Relaxed surfaces of C48Li19Ga8 (P3m1)

Miller indices refer to the conventional cell with roughly a = 4.3 Å, c = 47.4 Å. A slab's termination, or an adsorbate's site, needn't be the most stable one. Unless it was free, the lattice is the bulk crystal's, which may come from another functional.

A (10-13) slab (144 C, 24 Ga and 57 Li atoms), relaxed in r2SCAN+rVV10 with the first 83 atoms held:
225
Lattice="4.3019 0 0 2.1509 48.8142 0 0 0 24.972" pbc="T T F"
Li 2.151 0.197 10.516
Li 4.302 17.202 10.689
Li 2.151 22.489 10.657
C 1.433 28.055 10.689
C 2.869 28.055 10.689
C 2.867 39.176 10.754
C 5.737 39.176 10.754
Li 2.151 12.598 10.882
Li 4.302 7.859 11.043
C 3.586 24.247 11.07
C 5.018 24.247 11.07
C 3.584 35.372 11.137
C 5.02 35.372 11.137
Li 2.151 3.032 11.183
Li 4.302 40.938 11.169
C 3.585 46.514 11.205
C 5.019 46.514 11.205
C 1.434 20.435 11.449
C 2.868 20.435 11.449
Ga 2.151 15.401 11.541
Li 2.151 26.008 11.484
C 1.433 31.574 11.517
C 2.869 31.574 11.517
C 2.867 42.697 11.583
C 5.737 42.697 11.583
Ga 4.302 10.606 11.689
Ga 2.151 5.825 11.84
C 3.586 27.77 11.899
C 5.018 27.77 11.899
C 3.584 38.892 11.964
C 5.02 38.892 11.964
Li 4.302 44.459 11.997
Ga 4.302 1.323 12.057
Li 2.151 18.145 12.186
Li 4.302 13.3 12.322
C 1.433 23.963 12.28
C 2.869 23.963 12.28
Li 2.151 29.531 12.313
C 2.869 35.088 12.343
C 5.735 35.088 12.343
C 2.868 46.23 12.414
C 5.736 46.23 12.414
Li 2.151 8.495 12.468
Li 4.302 3.932 12.671
C 3.585 20.151 12.658
C 5.019 20.151 12.658
C 3.586 31.29 12.727
C 5.018 31.29 12.727
C 3.584 42.413 12.793
C 5.02 42.413 12.793
Ga 4.302 16.001 12.958
Ga 2.151 11.192 13.102
C 1.433 27.486 13.109
C 2.869 27.486 13.109
Li 2.151 33.047 13.14
C 2.869 38.608 13.171
C 5.735 38.608 13.171
Ga 2.151 1.371 13.344
Ga 4.302 6.481 13.27
C 3.584 23.679 13.487
C 5.02 23.679 13.487
C 3.586 34.804 13.553
C 5.018 34.804 13.553
C 3.585 45.946 13.622
C 5.019 45.946 13.622
Li 2.151 13.885 13.736
Li 4.302 9.196 13.909
C 1.434 19.866 13.867
C 2.868 19.866 13.867
C 1.433 31.005 13.937
C 2.869 31.005 13.937
Li 2.151 36.563 13.967
C 2.869 42.129 13.999
C 5.735 42.129 13.999
Li 2.151 4.41 14.059
Li 2.151 48.158 14.143
Li 2.151 16.349 14.315
Li 4.302 21.636 14.283
C 3.584 27.202 14.315
C 5.02 27.202 14.315
C 3.586 38.323 14.381
C 5.018 38.323 14.381
Li 4.302 11.745 14.508
Li 4.302 33.756 6.61
Li 4.302 12.241 6.762
Li 4.302 23.418 6.854
Li 2.151 42.198 6.913
Li 2.151 44.96 7.018
Li 4.302 2.958 7.127
Li 2.151 8.467 7.139
Li 4.302 26.877 7.223
Li 4.302 29.802 7.34
C 3.644 40.528 7.36
C 4.96 40.528 7.36
C 1.483 25.089 7.477
C 2.819 25.089 7.477
C 2.811 35.162 7.49
C 5.793 35.162 7.49
Li 2.151 5.314 7.574
C 2.79 47.084 7.621
C 5.814 47.084 7.621
C 3.643 21.5 7.92
C 4.961 21.5 7.92
C 3.647 31.982 7.889
C 4.957 31.982 7.889
Li 2.151 14.342 8.014
C 3.62 43.613 7.983
C 4.984 43.613 7.983
Ga 2.151 11.583 8.118
Ga 4.302 16.461 8.053
Li 4.302 19.264 8.079
Ga 4.302 7.085 8.176
C 1.471 28.411 8.254
C 2.831 28.411 8.254
C 2.864 39.942 8.384
C 5.74 39.942 8.384
Li 4.302 9.651 8.547
Ga 2.151 2.735 8.573
C 3.586 24.835 8.654
C 5.018 24.835 8.654
C 3.584 35.414 8.663
C 5.019 35.414 8.663
C 3.597 46.969 8.783
C 5.006 46.969 8.783
C 1.442 21.054 9.037
C 2.859 21.054 9.037
C 1.444 31.91 9.079
C 2.858 31.91 9.079
Ga 2.151 16.828 9.209
C 2.873 43.343 9.169
C 5.731 43.343 9.169
Ga 4.302 12.018 9.486
C 3.581 28.268 9.462
C 5.023 28.268 9.462
C 3.581 39.505 9.546
C 5.023 39.505 9.546
Ga 2.151 7.134 9.58
Ga 4.302 2.181 9.731
Li 4.302 37.327 9.83
Li 4.302 5.028 9.928
C 1.435 24.547 9.86
C 2.867 24.547 9.86
C 2.87 35.474 9.903
C 5.734 35.474 9.903
Li 4.302 14.637 9.985
C 2.866 46.762 9.992
C 5.738 46.762 9.992
Li 2.151 9.962 10.211
C 3.589 20.717 10.237
C 5.015 20.717 10.237
C 3.586 31.778 10.292
C 5.018 31.778 10.292
C 3.583 43.011 10.367
C 5.021 43.011 10.367
C 1.432 23.521 14.716
C 2.87 23.521 14.716
Li 4.302 2.385 14.828
C 2.868 34.53 14.774
C 5.736 34.53 14.774
C 2.87 45.603 14.82
C 5.733 45.603 14.82
Li 2.151 6.901 14.88
C 3.588 19.48 15.053
C 5.016 19.48 15.053
Ga 4.302 14.603 15.219
C 3.587 30.778 15.158
C 5.017 30.778 15.158
C 3.588 41.776 15.169
C 5.016 41.776 15.169
Ga 2.151 9.713 15.391
Li 4.302 17.262 15.36
Ga 4.302 5.126 15.513
C 1.436 27.043 15.53
C 2.866 27.043 15.53
C 2.867 38.038 15.587
C 5.737 38.038 15.587
Ga 2.151 1.069 15.85
Li 2.151 12.247 16.045
C 3.586 23.51 15.956
C 5.018 23.51 15.956
C 3.583 34.294 15.99
C 5.021 34.294 15.99
C 3.578 45.207 15.984
C 5.026 45.207 15.984
C 1.444 18.919 16.165
C 2.858 18.919 16.165
C 2.867 41.419 16.348
C 5.736 41.419 16.348
C 1.444 30.599 16.365
C 2.858 30.599 16.365
Li 4.302 7.808 16.496
Ga 2.151 4.14 16.584
Ga 4.302 10.442 16.726
Ga 2.151 14.835 16.691
C 3.583 26.949 16.757
C 5.02 26.949 16.757
C 3.637 37.825 16.781
C 4.966 37.825 16.781
C 3.644 18.204 17.11
C 4.96 18.204 17.11
C 1.494 23.688 17.133
C 2.808 23.688 17.133
C 2.841 44.757 17.138
C 5.763 44.757 17.138
Ga 4.302 1.189 17.17
C 2.829 34.119 17.199
C 5.774 34.119 17.199
C 3.638 41.12 17.518
C 4.965 41.12 17.518
Li 4.302 13.214 17.632
C 3.648 30.467 17.553
C 4.956 30.467 17.553
Li 4.302 35.784 17.744
Li 2.151 39.304 17.84
Li 4.302 16.38 17.942
Li 2.151 42.871 17.921
Li 4.302 3.913 18.027
C 1.484 26.896 17.966
C 2.818 26.896 17.966
Li 2.151 9.995 18.121
Li 4.302 32.726 18.117
Li 4.302 25.099 18.318
Li 2.151 1.885 18.42
Li 4.302 44.764 18.539
Li 4.302 28.464 18.595

A (01-13) slab (144 C, 24 Ga and 57 Li atoms), relaxed in r2SCAN+rVV10 with the first 82 atoms held:
225
Lattice="4.3019 0 0 -2.1509 48.8142 0 0 0 24.7671" pbc="T T F"
C -0.718 42.304 10.417
C 0.718 42.304 10.417
Li 2.151 20.33 10.484
C -0.716 31.182 10.483
C 0.716 31.182 10.483
Li 0 3.325 10.657
Ga 0 14.018 10.693
C -1.435 46.109 10.799
C 1.435 46.109 10.799
Li 2.151 7.628 10.92
C 1.434 23.847 10.932
C 2.868 23.847 10.932
Li 2.151 29.42 10.897
C -1.433 34.986 10.865
C 1.433 34.986 10.865
Li 2.151 17.866 11.064
C 1.434 1.112 11.177
C 2.868 1.112 11.177
C -0.718 38.784 11.245
C 0.718 38.784 11.245
Li 0 44.35 11.213
Li 0 11.271 11.339
C -0.716 27.659 11.311
C 0.716 27.659 11.311
Li 0 21.842 11.404
Ga 2.151 5.02 11.534
C -1.435 42.588 11.627
C 1.435 42.588 11.627
Ga 2.151 15.172 11.697
Li 2.151 25.901 11.725
C 1.433 31.467 11.693
C 2.869 31.467 11.693
Li 0 8.675 11.949
Ga 0 19.097 12.05
Li 0 40.828 12.041
C -0.718 46.394 12.009
C 0.718 46.394 12.009
C -0.717 24.131 12.142
C 0.717 24.131 12.142
C -0.718 35.27 12.072
C 0.718 35.27 12.072
Li 2.151 12.475 12.331
C 0.717 1.396 12.386
C 3.585 1.396 12.386
C 1.433 27.944 12.521
C 2.869 27.944 12.521
C -1.435 39.069 12.455
C 1.435 39.069 12.455
Ga 0 5.636 12.664
Li 0 16.295 12.709
C -0.718 42.873 12.837
C 0.718 42.873 12.837
C -0.718 31.751 12.899
C 0.718 31.751 12.899
Li 0 37.312 12.868
Ga 2.151 9.805 12.959
Ga 2.151 20.266 13.05
C -1.433 46.678 13.216
C 1.433 46.678 13.216
Li 0 13.746 13.308
C -1.435 35.555 13.282
C 1.435 35.555 13.282
C 1.434 24.416 13.35
C 2.868 24.416 13.35
C 1.434 1.681 13.595
C 2.868 1.681 13.595
Li 2.151 7.013 13.616
Li 2.151 17.565 13.686
C -0.718 28.228 13.728
C 0.718 28.228 13.728
Li 0 33.796 13.695
C -0.718 39.353 13.665
C 0.718 39.353 13.665
Ga 0 11.03 13.947
C -1.433 43.157 14.044
C 1.433 43.157 14.044
Li 2.151 48.724 14.011
Li 0 21.183 14.111
C 1.435 32.035 14.109
C 2.867 32.035 14.109
Li 2.151 4.178 14.283
Ga 2.151 14.871 14.319
Li 2.151 23.941 5.828
Li 2.151 0.65 6.059
Ga 0 2.128 6.611
Li 0 25.994 6.738
Li 2.151 35.87 6.707
Li 0 28.891 7.032
Li 2.151 32.38 6.988
Li 2.151 43.166 6.982
Li 0 17.212 7.188
C -0.688 23.969 7.243
C 0.688 23.969 7.243
Li 2.151 40.197 7.24
Ga 2.151 13.002 7.317
C -0.665 34.2 7.287
C 0.665 34.2 7.287
C -0.663 44.935 7.323
C 0.663 44.935 7.323
Li 0 4.675 7.431
Li 2.151 10.198 7.483
C 0.71 0.35 7.558
C 3.592 0.35 7.558
C 1.467 27.312 7.62
C 2.835 27.312 7.62
Li 0 47.257 7.643
C -1.496 37.894 7.696
C 1.496 37.894 7.696
Ga 0 14.181 8.042
C -0.679 41.682 8.035
C 0.679 41.682 8.035
C -0.664 30.887 8.052
C 0.664 30.887 8.052
Li 2.151 7.382 8.267
Ga 2.151 18.263 8.43
C -1.438 45.441 8.41
C 1.438 45.441 8.41
Li 0 11.587 8.546
C 1.428 23.773 8.462
C 2.874 23.773 8.462
C -1.434 34.439 8.471
C 1.434 34.439 8.471
Li 2.151 15.549 8.563
C 1.432 0.482 8.799
C 2.87 0.482 8.799
C -0.726 27.34 8.841
C 0.726 27.34 8.841
C -0.707 38.183 8.856
C 0.707 38.183 8.856
Ga 2.151 4.68 9.08
Ga 0 8.981 9.195
C -1.431 41.986 9.214
C 1.431 41.986 9.214
C 1.437 30.976 9.261
C 2.865 30.976 9.261
Ga 0 19.056 9.458
C -0.718 45.814 9.595
C 0.718 45.814 9.595
C -0.72 23.742 9.69
C 0.72 23.742 9.69
C -0.714 34.707 9.674
C 0.714 34.707 9.674
Li 2.151 12.935 9.828
C 0.719 0.762 9.999
C 3.583 0.762 9.999
Li 0 6.159 9.965
Li 0 16.491 10.021
C -1.436 38.482 10.04
C 1.436 38.482 10.04
C 1.433 27.448 10.077
C 2.869 27.448 10.077
Ga 2.151 10.101 10.225
C -0.719 46.875 14.439
C 0.719 46.875 14.439
C -0.716 24.741 14.544
C 0.716 24.741 14.544
C -0.718 35.817 14.508
C 0.718 35.817 14.508
Li 0 8.498 14.574
C 0.722 1.834 14.835
C 3.58 1.834 14.835
Li 2.151 12.056 14.814
Li 0 18.806 14.78
C 1.434 28.513 14.916
C 2.868 28.513 14.916
C -1.436 39.606 14.881
C 1.436 39.606 14.881
Ga 0 5.909 15.225
C -0.714 43.37 15.249
C 0.714 43.37 15.249
C -0.717 32.262 15.326
C 0.717 32.262 15.326
Ga 0 16.049 15.427
C 1.423 25.092 15.726
C 2.879 25.092 15.726
C -1.431 36.049 15.729
C 1.431 36.049 15.729
C -1.436 46.992 15.671
C 1.436 46.992 15.671
Ga 2.151 20.246 15.843
Li 2.151 9.41 16.019
Li 0 13.396 15.999
C 1.436 1.762 16.073
C 2.866 1.762 16.073
C -0.719 28.723 16.129
C 0.719 28.723 16.129
C -0.707 39.829 16.081
C 0.707 39.829 16.081
Ga 2.151 6.648 16.206
Li 2.151 17.312 16.213
C 1.441 32.501 16.535
C 2.861 32.501 16.535
C -1.433 43.545 16.469
C 1.433 43.545 16.469
Ga 0 10.793 16.621
Ga 0 21.343 16.789
C -0.694 25.462 16.917
C 0.694 25.462 16.917
C -0.679 36.247 16.932
C 0.679 36.247 16.932
C -0.666 46.987 16.882
C 0.666 46.987 16.882
Li 2.151 14.712 17.135
C 0.66 1.495 17.236
C 3.642 1.495 17.236
Ga 2.151 11.916 17.329
C -1.497 40.023 17.261
C 1.497 40.023 17.261
Li 0 7.755 17.424
Li 0 18.704 17.403
Li 2.151 23.717 17.425
C 1.468 28.746 17.372
C 2.833 28.746 17.372
C -0.658 32.794 17.694
C 0.658 32.794 17.694
C -0.665 43.683 17.669
C 0.665 43.683 17.669
Li 0 27.328 17.799
Li 2.151 37.712 17.765
Li 2.151 26.587 17.893
Li 2.151 34.68 17.929
Li 2.151 45.514 17.952
Li 2.151 0.021 18.056
Li 0 30.233 18.135
Li 2.151 42.058 18.262
